Relaxed structures from a DFT study of one CH4 molecule in densified amorphous SiO2

They can include metastable forms, forms that only their symmetry keeps from distorting, and reference structures, such as a clean host or a free molecule. Many lattices were held, and may come from another functional. Learned potentials proposed many of the starting structures, and made any amorphous part.

A cell of the film with one added CH4 (1 C, 4 H, 80 O and 40 Si atoms), relaxed in r2SCAN+rVV10:
125
Lattice="11.6575 -0.2439 0.1905 -0.2482 11.7845 -0.1265 0.1936 -0.1264 11.6049" pbc="T T T"
O 1.384 5.911 0.111
Si 1.604 10.864 0.068
O 7.232 7.973 0.215
Si 7.051 6.361 0.307
Si 10.583 9.19 0.279
O 5.052 9.529 0.335
O 4.616 2.796 0.35
O 2.389 9.586 0.615
O 3.655 7.433 0.681
O 5.762 0.587 0.857
O 11.386 7.953 0.947
O 8.226 5.521 0.977
Si 4.291 6.002 0.967
Si 9.76 5.143 1.054
Si 3.767 8.959 1.124
O 10.028 3.577 1.341
O 1.922 0.161 1.377
O 5.842 6.111 1.37
O 9.591 9.787 1.41
Si 5.247 1.95 1.563
Si 1.648 5.597 1.682
O 11.643 1.55 1.84
O 0.904 4.22 2.011
O 3.227 5.323 1.993
Si 11.255 3.045 2.248
O 6.485 2.692 2.316
O 10.305 6.024 2.309
Si 11.294 7.299 2.423
Si 0.861 0.704 2.455
O 1.083 6.867 2.541
O 4.098 1.745 2.665
O 3.885 9.113 2.736
Si 10.096 9.956 2.956
O 11.22 11.118 3.032
H 2.18 10.872 3.34
O 10.755 8.501 3.388
O 1.746 1.345 3.663
O 10.773 3.051 3.764
Si 6.669 3.311 3.809
O 5.753 4.623 3.905
O 8.833 10.34 3.875
O 4.854 7.072 3.989
H 1.174 9.61 4.016
Si 3.312 1.585 4.066
O 8.221 3.651 4.13
Si 3.876 8.342 4.157
C 1.746 10.495 4.261
O 9.016 1.179 4.358
Si 9.458 2.713 4.6
O 2.422 7.747 4.591
O 6.609 11.539 4.746
H 1.091 11.207 4.75
Si 8.234 11.539 4.784
O 4.242 0.527 4.935
Si 5.149 5.754 4.872
H 2.555 10.288 4.946
O 6.185 2.284 4.959
O 3.264 2.866 5.024
O 4.45 9.32 5.331
Si 5.764 0.814 5.469
O 3.732 5.279 5.518
O 1.058 4.156 5.6
O 11.524 6.809 5.663
Si 1.35 7.647 5.784
Si 2.679 4.084 5.883
O 6.298 6.177 5.936
O 10.013 2.998 6.085
O 8.97 6.095 6.146
O 8.811 11.362 6.269
O 1.153 9.113 6.434
Si 11.407 3.554 6.73
Si 10.44 6.316 6.794
Si 7.544 6.13 6.946
Si 4.957 9.238 6.864
O 6.563 9.38 6.938
O 2 6.746 6.97
O 5.919 0.8 7.09
O 10.971 4.939 7.441
O 4.477 7.784 7.434
O 2.773 3.862 7.478
O 0.157 2.663 7.593
O 4.458 10.461 7.805
O 1.855 11.196 7.821
Si 9.089 11.431 7.842
O 7.312 4.831 7.875
Si 1.419 9.664 7.92
O 7.697 7.377 7.958
O 10.311 7.366 8.021
Si 3.074 7.279 8.083
O 10.896 -0.012 8.273
Si 7.391 8.92 8.26
Si 5.227 0.153 8.404
O 8.621 9.977 8.435
O 8.535 0.912 8.621
O 2.472 8.669 8.683
O 0.045 9.594 8.735
O 3.924 1.053 8.759
Si 11.531 1.341 8.94
Si 2.561 4.485 8.942
O 3.269 5.977 9.01
Si 2.528 0.376 9.179
Si 10.979 7.983 9.342
Si 7.202 4.371 9.409
O 1.027 4.667 9.44
O 1.29 1.35 9.471
O 5.877 3.458 9.641
O 6.47 8.901 9.596
O 8.49 3.441 9.684
O 0.439 7.19 9.698
O 6.121 0.079 9.758
Si 8.883 1.897 9.886
O 3.233 3.403 9.934
O 10.49 1.857 10.072
O 7.127 5.65 10.402
O 2.563 11.283 10.375
Si 0.517 5.791 10.494
O 10.017 8.459 10.575
Si 4.638 3.603 10.674
O 8.038 1.326 11.139
Si 6.918 0.158 11.189
O 4.545 5.117 11.176
O 10.679 5.305 11.243
Si 6.656 9.128 11.192
O 0.246 10.415 11.336
O 7.439 10.538 11.338

A cell of the film with one added CH4 (1 C, 4 H, 80 O and 40 Si atoms), relaxed in r2SCAN+rVV10:
125
Lattice="11.6575 -0.2439 0.1905 -0.2482 11.7845 -0.1265 0.1936 -0.1264 11.6049" pbc="T T T"
O 1.104 5.908 0.146
Si 1.412 11.054 0.099
O 7.088 8.062 0.209
Si 6.84 6.452 0.307
O 4.876 9.545 0.34
O 4.34 3.01 0.432
Si 10.462 9.238 0.352
O 2.254 9.843 0.7
O 5.486 0.745 0.862
O 7.951 5.475 0.936
O 3.329 7.577 0.897
Si 9.506 5.132 1.014
Si 4.037 6.151 0.996
O 11.281 8.01 1.031
Si 3.585 9.126 1.198
O 1.612 0.427 1.337
O 9.883 3.576 1.3
O 5.602 6.27 1.356
O 9.475 9.836 1.491
Si 4.968 2.091 1.601
Si 1.421 5.53 1.696
O 0.767 4.089 1.984
O 3.016 5.334 1.966
O 10.018 6.059 2.241
O 11.271 1.515 2.398
O 6.208 2.814 2.373
Si 11.014 3.097 2.37
Si 11.076 7.26 2.456
Si 0.693 0.638 2.641
O 0.795 6.715 2.625
H 7.808 8.213 2.632
O 3.841 1.812 2.717
O 3.762 9.381 2.792
Si 9.983 9.918 3.045
O 11.287 10.861 3.136
H 7.163 6.757 3.417
O 10.522 8.42 3.459
C 7.441 7.799 3.571
O 10.437 3.518 3.799
O 1.67 0.97 3.886
Si 6.359 3.46 3.856
O 5.421 4.766 3.903
H 6.575 8.38 3.889
O 8.784 10.52 3.932
O 4.353 7.194 4.092
Si 3.165 1.519 4.159
O 7.895 3.833 4.202
Si 3.526 8.582 4.178
O 8.882 1.391 4.314
H 8.217 7.851 4.331
O 1.945 8.249 4.392
Si 9.188 2.954 4.625
O 6.785 -0.07 4.906
Si 8.412 -0.042 4.917
Si 4.798 5.87 4.901
O 4.157 0.516 4.984
O 5.917 2.426 5.02
O 2.999 2.825 5.077
O 4.077 9.482 5.416
Si 5.645 0.916 5.525
O 0.799 4.157 5.584
O 3.431 5.286 5.55
O 11.197 7.06 5.717
Si 1.004 7.998 5.682
Si 2.409 4.068 5.895
O 5.994 6.28 5.923
O 9.735 3.131 6.128
O 8.708 6.158 6.193
O 0.834 9.467 6.339
O 8.98 -0.175 6.41
Si 11.152 3.651 6.745
O 1.804 7.061 6.748
Si 10.175 6.44 6.836
Si 7.249 6.237 6.933
Si 4.673 9.4 6.915
O 6.282 9.569 6.944
O 5.759 0.898 7.146
O 10.8 5.074 7.415
O 2.478 3.889 7.497
O 4.263 7.932 7.501
O 11.525 2.526 7.819
O 6.994 4.955 7.88
O 7.407 7.524 7.886
Si 1.109 9.868 7.877
O 4.188 10.614 7.872
O 1.565 11.395 7.884
Si 9.153 -0.215 8
Si 2.786 7.45 7.987
O 10.012 7.406 8.128
Si 7.15 9.065 8.226
O 10.693 0.098 8.405
Si 4.999 0.294 8.445
O 8.405 10.094 8.374
O 2.167 8.834 8.58
O 8.32 1.021 8.667
O 3.704 1.221 8.764
Si 2.286 4.591 8.925
O 2.912 6.114 8.882
O 11.412 9.432 8.897
Si 11.301 1.486 9.02
Si 2.305 0.562 9.218
Si 6.944 4.495 9.417
O 0.755 4.74 9.438
Si 10.756 8.059 9.392
O 1.076 1.547 9.541
O 6.306 9.037 9.608
O 5.63 3.588 9.715
O 8.236 3.562 9.666
O 0.238 7.275 9.736
O 5.886 0.203 9.799
Si 8.642 2.026 9.919
O 2.996 3.578 9.961
O 10.247 2.01 10.138
O 6.89 5.793 10.385
O 2.371 11.469 10.406
Si 0.261 5.854 10.506
Si 4.382 3.793 10.725
O 9.852 8.526 10.669
Si 6.678 0.289 11.227
O 7.791 1.466 11.174
O 4.281 5.341 11.155
O 10.405 5.366 11.206
Si 6.494 9.225 11.206
O 0.094 10.468 11.345
O 7.207 10.672 11.394

A cell of the film with one added CH4 (1 C, 4 H, 80 O and 40 Si atoms), relaxed in r2SCAN+rVV10:
125
Lattice="11.7493 -0.0662 -0.1625 -0.0661 11.8733 -0.0341 -0.1629 -0.0379 11.2884" pbc="T T T"
O 8.082 5.337 -0.093
O 3.145 7.342 0.017
H 4.224 4.129 0.109
H 5.983 4.293 0.113
Si 1.959 6.277 0.265
H 4.958 5.727 0.37
O 0.596 7.163 0.397
O 2.356 9.889 0.399
Si 9.552 5 0.528
Si 3.503 8.78 0.616
Si 10.325 10.558 0.637
O 0.101 11.122 0.637
O 6.992 7.571 0.689
O 10.356 8.944 0.842
O 6.13 1.687 0.853
O 2.139 1.292 1.119
Si 11.14 7.57 1.222
O 6.169 11.019 1.191
O 10.129 6.313 1.269
O 9.299 3.822 1.578
O 2.192 5.33 1.562
O 9.812 11.466 1.886
Si 5.95 0.534 2.02
O 3.648 8.469 2.217
Si 6.934 7.545 2.295
O 11.635 1.619 2.408
Si 1.498 1.636 2.55
O 4.46 0.815 2.591
O 4.431 4.288 2.586
Si 2.829 4.511 2.813
O 6.274 6.166 2.823
O 0.066 7.954 2.815
O 6.084 8.853 2.761
Si 10.353 0.772 2.947
O 8.42 7.749 2.911
O 2.092 3.075 3.006
Si 8.755 3.392 3.031
O 9.11 1.809 3.142
O 7.14 3.691 3.118
Si 5.841 4.678 3.311
O 6.794 0.32 3.403
O 1.999 0.358 3.42
Si 4.595 9.004 3.417
Si 3.571 0.125 3.751
O 3.979 10.457 3.773
O 8.391 10.2 3.956
O 9.621 4.234 4.129
O 2.523 5.402 4.138
Si 8.675 8.634 4.247
O 10.828 0.163 4.386
Si -0.015 8.264 4.383
Si 7.295 11.234 4.546
O 10.205 8.444 4.706
O 4.845 8.217 4.834
O 0.975 9.503 4.78
O 5.365 4.633 4.851
O 3.672 0.884 5.185
O 0.542 6.976 5.16
O 0.411 4.434 5.331
Si 1.458 5.661 5.325
O 7.559 8.13 5.327
Si 10.613 3.975 5.395
O 6.2 10.355 5.394
O 8.061 0.275 5.68
O 10.606 2.409 5.671
Si 6.11 8.761 5.746
Si 11.2 0.925 5.78
O 1.05 1.092 6.21
O 7.539 4.504 6.164
Si 5.927 4.482 6.335
Si 1.64 9.611 6.264
Si 2.615 0.663 6.411
O 2.684 8.412 6.536
O 2.478 10.938 6.574
O 10.058 4.776 6.692
O 2.257 5.862 6.724
O 10.312 0.284 6.995
Si 8.696 0.537 7.121
O 5.288 3.193 7.082
O 5.623 5.791 7.195
Si 8.58 5.068 7.26
O 5.89 8.407 7.309
O 0.383 9.471 7.284
O 8.153 2.034 7.42
O 3.299 1.441 7.641
O 8.458 6.651 7.585
Si 2.618 7.185 7.591
Si 5.499 7.064 8.148
Si 4.158 2.718 8.152
O 3.098 3.953 8.316
O 8.796 9.232 8.332
O 10.755 7.536 8.433
O 8.049 11.596 8.361
O 3.936 7.114 8.494
Si 9.178 7.691 8.587
Si 0.279 8.566 8.62
O 8.197 4.302 8.652
O 1.501 7.538 8.693
Si 8.295 2.697 8.879
O 0.371 3.656 8.941
O 9.804 2.341 9.285
Si 1.913 3.938 9.412
Si 8.307 10.376 9.375
O 6.329 6.858 9.507
O 4.875 2.371 9.557
Si 11.021 3.148 9.912
O 0.296 9.575 9.865
O 7.342 2.081 10.014
O 1.598 0.072 10.133
H 4.871 4.932 10.056
O 8.781 7.414 10.127
O 6.978 9.856 10.147
O 5.468 -0.011 10.183
O 2.359 2.648 10.288
O 1.821 5.279 10.27
Si 5.891 1.539 10.492
O 9.33 10.802 10.56
O 10.472 4.443 10.721
Si 7.412 6.76 10.694
Si 1.46 1.49 10.925
Si 1.039 10.591 10.859
O -0.031 2.11 11.026
Si 5.733 10.486 10.959
C 4.885 4.743 11.126
O 4.611 9.337 11.089

A cell of the film with one added CH4 (1 C, 4 H, 80 O and 40 Si atoms), relaxed in r2SCAN+rVV10:
125
Lattice="11.7493 -0.0662 -0.1625 -0.0661 11.8733 -0.0341 -0.1629 -0.0379 11.2884" pbc="T T T"
O 8.033 5.232 -0.079
O 4.826 9.47 -0.027
O 3.254 7.351 0.051
Si 2.037 6.302 0.227
O 0.657 7.17 0.306
O 2.36 9.869 0.305
Si 9.553 4.986 0.476
O 0.155 11.144 0.598
O 6.706 7.348 0.66
Si 3.517 8.814 0.658
Si 10.392 10.573 0.651
O 10.418 8.948 0.753
O 6.198 1.784 0.982
O 2.18 1.257 1.111
Si 11.183 7.561 1.117
O 10.141 6.33 1.15
O 6.264 11.103 1.328
O 9.391 3.811 1.547
O 2.212 5.335 1.518
O 9.925 11.425 1.956
Si 6.017 0.617 2.148
Si 6.826 7.479 2.259
O 3.526 8.54 2.277
O 11.697 1.619 2.412
Si 1.559 1.631 2.544
O 4.483 4.316 2.459
O 4.52 0.881 2.721
Si 2.881 4.512 2.746
O 8.356 7.784 2.704
O 0.117 7.924 2.707
O 5.994 8.797 2.725
Si 10.426 0.778 2.979
O 2.16 3.076 2.959
Si 8.808 3.39 2.985
O 7.192 3.665 3.044
O 6.286 6.134 2.975
O 9.172 1.81 3.123
Si 5.866 4.599 3.289
O 2.054 0.383 3.456
O 6.837 0.369 3.543
Si 4.545 9.004 3.45
Si 3.61 0.148 3.845
O 4.024 10.483 3.844
O 8.398 10.164 3.911
O 9.631 4.279 4.079
O 2.579 5.375 4.095
Si 8.649 8.576 4.092
Si -0.035 8.22 4.269
O 10.888 0.239 4.45
O 10.165 8.311 4.538
Si 7.348 11.187 4.6
O 0.84 9.523 4.713
O 5.362 4.342 4.803
O 4.819 8.197 4.855
O 0.574 6.96 5.043
O 7.561 8.009 5.165
O 3.661 0.835 5.315
O 0.42 4.44 5.292
Si 1.488 5.653 5.255
Si 10.605 4.044 5.361
O 6.279 10.258 5.426
O 10.512 2.49 5.699
Si 6.162 8.649 5.708
O 8.154 0.166 5.754
Si 11.21 1.054 5.829
O 1.05 1.377 6.24
O 7.504 4.532 6.177
Si 1.409 9.636 6.231
Si 5.896 4.35 6.312
Si 2.53 0.728 6.49
O 2.543 8.51 6.489
O 10.046 4.892 6.625
O 2.076 11.04 6.595
O 2.265 5.906 6.657
O 10.376 0.37 7.061
O 5.339 3.062 7.13
O 5.409 5.656 7.093
Si 8.746 0.54 7.183
Si 8.573 5.109 7.241
O 6.044 8.181 7.25
O 0.143 9.317 7.203
H 4.177 10.07 7.199
O 8.13 2.02 7.444
Si 2.558 7.252 7.515
O 8.426 6.682 7.602
O 3.278 1.424 7.748
H 5.236 11.359 7.818
Si 5.436 6.913 8.074
C 4.553 10.556 8.093
Si 4.191 2.689 8.227
O 3.152 3.951 8.307
O 3.898 7.223 8.386
O 8.792 9.248 8.429
O 8.096 11.622 8.434
O 8.249 4.316 8.631
O 1.432 7.522 8.633
Si 0.186 8.528 8.62
O 10.675 7.498 8.674
Si 9.089 7.687 8.679
H 5.09 9.819 8.681
H 3.726 10.967 8.671
Si 8.322 2.714 8.886
O 0.423 3.681 8.938
O 9.845 2.342 9.243
Si 1.967 3.961 9.404
O 6.17 6.552 9.468
Si 8.325 10.411 9.461
O 4.912 2.463 9.67
O 0.317 9.649 9.758
Si 11.055 3.154 9.883
O 1.635 0.116 10.097
O 7.392 2.156 10.076
O 1.937 5.326 10.221
O 8.536 7.395 10.161
O 2.395 2.697 10.326
O 7.007 9.919 10.271
O 5.531 0.091 10.356
Si 5.949 1.643 10.616
O 9.358 10.874 10.618
O 10.466 4.453 10.653
Si 7.234 6.596 10.681
Si 1.065 10.619 10.789
Si 1.498 1.515 10.925
O 0.004 2.135 11.02
Si 5.788 10.573 11.104

A cell of the film with one added CH4 (1 C, 4 H, 80 O and 40 Si atoms), relaxed in r2SCAN+rVV10:
125
Lattice="11.7493 -0.0662 -0.1625 -0.0661 11.8733 -0.0341 -0.1629 -0.0379 11.2884" pbc="T T T"
O 3.304 7.26 -0.045
Si 2.084 6.217 0.146
O 0.728 7.103 0.308
O 2.428 9.791 0.291
C 8.843 1.256 0.438
H 9.923 1.35 0.518
H 8.391 2.232 0.517
Si 9.615 4.947 0.507
Si 3.601 8.723 0.547
O 0.232 11.088 0.539
O 6.932 7.396 0.625
Si 10.496 10.473 0.656
O 6.077 1.753 0.8
O 10.537 8.867 0.82
O 2.175 1.28 1.034
H 8.461 0.604 1.214
O 10.213 6.287 1.165
Si 11.288 7.481 1.157
O 6.144 11.083 1.163
O 2.293 5.217 1.403
O 9.412 3.851 1.643
Si 5.98 0.602 1.997
O 10.11 11.281 2.022
Si 6.969 7.463 2.233
O 3.695 8.447 2.16
O 4.546 4.285 2.435
Si 1.601 1.612 2.492
O -0.011 1.666 2.546
O 4.519 0.893 2.62
Si 2.937 4.472 2.69
O 6.132 8.791 2.668
O 8.47 7.735 2.783
O 0.222 7.802 2.756
O 2.224 3.036 2.948
O 6.392 6.092 2.874
Si 10.52 0.71 2.995
Si 8.858 3.333 3.056
O 7.229 3.588 3.09
O 9.271 1.756 3.193
Si 5.927 4.584 3.261
Si 4.66 8.983 3.347
O 2.084 0.336 3.372
O 6.867 0.349 3.369
Si 3.648 0.115 3.736
O 4.078 10.455 3.686
O 8.425 10.185 3.845
O 2.579 5.402 3.982
O 9.683 4.21 4.147
Si 8.729 8.62 4.119
Si 0.061 8.214 4.295
O 11.007 0.183 4.455
Si 7.37 11.225 4.497
O 10.268 8.419 4.551
O 1.03 9.477 4.675
O 5.377 4.427 4.776
O 4.913 8.213 4.775
O 0.612 6.958 5.133
O 3.742 0.834 5.185
Si 1.559 5.649 5.213
O 7.63 8.118 5.222
O 0.503 4.429 5.276
O 6.268 10.341 5.337
Si 10.705 3.999 5.388
O 8.203 0.159 5.676
O 10.698 2.447 5.734
Si 6.188 8.741 5.685
Si 11.324 0.98 5.838
O 7.562 4.546 6.072
Si 1.648 9.587 6.179
O 1.168 1.191 6.271
Si 5.949 4.449 6.27
Si 2.698 0.642 6.422
O 2.731 8.426 6.456
O 2.443 10.926 6.539
O 10.115 4.861 6.629
O 2.422 5.854 6.57
O 10.427 0.324 7.035
O 5.584 5.813 7.014
Si 8.801 0.536 7.112
O 5.356 3.211 7.144
Si 8.615 5.131 7.149
O 0.365 9.388 7.16
O 8.197 2.035 7.288
O 5.986 8.368 7.254
O 8.465 6.706 7.492
Si 2.677 7.172 7.476
O 3.454 1.351 7.651
Si 4.159 2.726 8.142
Si 5.529 7.017 8.062
O 3 3.874 8.153
O 8.807 9.246 8.319
O 3.972 7.143 8.416
O 10.748 7.526 8.45
O 8.208 11.658 8.419
O 8.223 4.357 8.528
O 1.497 7.447 8.534
Si 0.302 8.51 8.519
Si 9.169 7.698 8.556
Si 8.235 2.751 8.731
O 0.307 3.637 8.867
O 9.701 2.355 9.252
Si 1.861 3.912 9.297
O 6.306 6.655 9.433
Si 8.397 10.387 9.397
O 7.121 2.225 9.739
O 4.706 2.51 9.65
O 0.408 9.547 9.734
Si 10.991 3.068 9.844
O 1.723 0.029 10.052
O 5.437 0.053 10.139
O 1.895 5.28 10.111
O 8.716 7.367 10.068
O 7.028 9.961 10.147
O 2.28 2.666 10.229
Si 5.793 1.624 10.443
Si 7.395 6.62 10.628
O 9.458 10.65 10.591
O 10.53 4.345 10.726
Si 1.148 10.538 10.749
H 8.466 0.797 10.76
Si 1.473 1.436 10.839
O -0.064 1.947 10.863
Si 5.747 10.557 10.921
O 4.694 9.34 11.041
O 7.969 5.186 11.156

A cell of the film with one added CH4 (1 C, 4 H, 80 O and 40 Si atoms), relaxed in r2SCAN+rVV10:
125
Lattice="11.7493 -0.0662 -0.1625 -0.0661 11.8733 -0.0341 -0.1629 -0.0379 11.2884" pbc="T T T"
O 7.962 5.359 -0.004
O 4.579 9.417 -0.045
O 3.074 7.265 0.126
Si 1.877 6.202 0.376
O 0.532 7.119 0.516
O -0.002 11.094 0.518
Si 9.447 5.026 0.603
Si 10.228 10.547 0.569
O 6.8 7.584 0.796
Si 3.435 8.652 0.843
O 5.985 1.685 0.872
O 10.31 8.951 0.858
O 2.219 9.715 0.972
O 6.229 11.009 1.149
O 10.013 6.351 1.336
Si 11.063 7.578 1.301
O 2.194 2.083 1.374
O 9.193 3.846 1.644
O 2.044 5.211 1.652
O 9.745 11.547 1.762
Si 5.84 0.473 1.986
O 4.29 0.547 2.437
Si 6.833 7.6 2.406
O 3.693 8.151 2.379
O 11.55 1.769 2.47
O 4.336 4.36 2.651
Si 1.419 1.868 2.76
Si 10.266 0.822 2.864
O 6.231 6.201 2.949
O -0.057 7.989 2.911
O 5.998 8.911 2.915
Si 2.739 4.557 2.969
O 8.324 7.853 2.994
O 8.988 1.8 3.127
Si 8.63 3.388 3.075
O 7.022 3.69 3.155
O 1.852 0.374 3.269
O 6.595 0.318 3.419
Si 5.758 4.71 3.383
O 2.02 3.179 3.52
Si 3.387 -0.013 3.649
Si 4.495 8.9 3.564
O 3.713 10.3 3.788
O 8.266 10.295 4.089
O 10.736 0.111 4.246
O 9.477 4.212 4.2
O 2.437 5.615 4.167
Si 11.618 8.261 4.314
Si 8.565 8.724 4.348
Si 7.089 11.284 4.604
O 10.097 8.543 4.793
O 5.324 4.64 4.93
O 0.865 9.558 4.893
O 4.773 8.164 4.992
O 3.551 0.758 5.074
O 0.298 4.506 5.287
Si 1.343 5.732 5.349
O 0.408 7.046 5.28
Si 10.54 3.948 5.404
O 7.483 8.186 5.451
O 6.033 10.359 5.464
Si 11.098 0.854 5.642
O 10.598 2.37 5.6
O 7.711 0.445 5.716
Si 6.02 8.774 5.883
O 0.966 0.996 6.021
Si 2.536 0.638 6.345
O 7.494 4.626 6.319
Si 5.88 4.547 6.421
Si 1.548 9.617 6.373
O 2.577 8.406 6.632
O 10.091 0.178 6.744
O 2.18 5.835 6.731
O 2.401 10.94 6.686
O 10.035 4.657 6.767
Si 8.546 0.565 7.072
O 5.253 3.245 7.153
O 5.49 5.859 7.236
Si 8.613 5.053 7.402
O 0.301 9.436 7.41
O 3.229 1.514 7.513
O 8.243 2.093 7.489
O 5.795 8.428 7.452
Si 2.487 7.136 7.635
O 8.702 6.629 7.761
H 0.042 11.495 8.024
Si 4.064 2.76 8.152
H 0.008 1.384 8.313
O 2.991 3.987 8.319
Si 5.346 7.074 8.255
O 8.582 9.211 8.3
O 7.923 11.611 8.32
O 3.78 7.126 8.581
C 0.312 0.432 8.736
O 1.276 7.344 8.669
O 8.209 4.28 8.783
Si 9.14 7.785 8.79
Si 0.361 8.648 8.829
H 1.379 0.453 8.933
Si 8.27 2.667 8.993
O 0.252 3.68 9.056
O 10.697 7.978 9.068
Si 8.117 10.372 9.329
Si 1.825 3.925 9.44
H 11.478 0.192 9.474
O 9.725 2.282 9.548
O 4.771 2.428 9.578
O 6.134 6.761 9.624
O 0.994 9.667 9.898
O 7.216 2.011 10.012
Si 10.975 3.122 10.079
O 6.76 9.866 10.069
O 5.261 -0.003 10.224
O 2.319 2.578 10.184
O 8.543 7.52 10.258
O 1.787 5.214 10.377
Si 5.745 1.538 10.508
O 9.179 10.722 10.513
O 10.406 4.442 10.847
Si 7.232 6.766 10.804
O 2.063 0.098 10.969
Si 5.574 10.485 10.972
O 0.004 2.095 11.15
Si 1.564 1.627 11.206
Si 1.236 10.573 11.203
